Monoclinic Ba2Li2HfS5 from first principles

This crystal was modelled from Ba2Cu2HfS5 (C2/m; itself a constructed crystal) by replacing Cu by Li.

r2SCAN: meta-GGA DFT, gave the structure
HSE06: hybrid DFT, relaxed for itself
PBEsol: plane-wave DFT, relaxed for itself
PET-MAD-S 1.6: machine-learned potential, relaxed for itself

Computing times, on virtual CPUs of a shared AMD EPYC server
Method | k-points | One run
r2SCAN | 8×8×8 | 3 min on 2 CPUs
PBEsol | 8×8×8 | 2.6 min on 1 CPU
r2SCAN+rVV10 | 8×8×8 | 48 s on 2 CPUs
HSE06 | 8×8×8 | 69 s on 16 CPUs
PET-MAD-S 1.6 | n/a | under 1 s on 1 CPU
One run is the wall time to compute the 10-atom cell from scratch, at fixed geometry with those k-points, plus any analysis of its bands, orbitals and charges, which differs between methods.

The formation energy's elemental references include the S8 molecule.

Band gap (eV): r2SCAN gives 1.50, HSE06 gives 2.06, PBEsol gives 0.94
Formation energy (eV/atom): r2SCAN gives −2.032, HSE06 gives −1.935, PBEsol gives −1.805, PET-MAD-S 1.6 gives −2.051
Volume per atom (Å³): r2SCAN gives 23.36, HSE06 gives 23.29, PBEsol gives 22.46, PET-MAD-S 1.6 gives 23.38
Bulk modulus (GPa): r2SCAN gives 46, PBEsol gives 46, PET-MAD-S 1.6 gives 46
Shear modulus (GPa): r2SCAN gives 28, PBEsol gives 27, PET-MAD-S 1.6 gives 29
Debye temperature from elasticity (K): r2SCAN gives 288, PBEsol gives 282, PET-MAD-S 1.6 gives 293

In r2SCAN the gap is indirect; the valence edge is mainly S p; the conduction edge is mainly Hf d.

At 0 K, PBEsol finds no imaginary vibration at the zone centre.

The crystal is monoclinic, C2/m (No. 12), with a = 13.646 Å, b = 4.002 Å, c = 9.721 Å, β = 118.4°. Its sites are S 2d (0, 1/2, 1/2), 4i (0.1491, 0, 0.281), 4i (0.3994, 0, 0.060); Li 4i (0.5690, 0, 0.320); Ba 4i (0.1739, 0, 0.724); Hf 2a (0, 0, 0). Ba has 7 S at 3.08 to 3.38 Å; Li has 4 S at 2.35 to 2.49 Å; Hf has 6 S at 2.51 to 2.64 Å.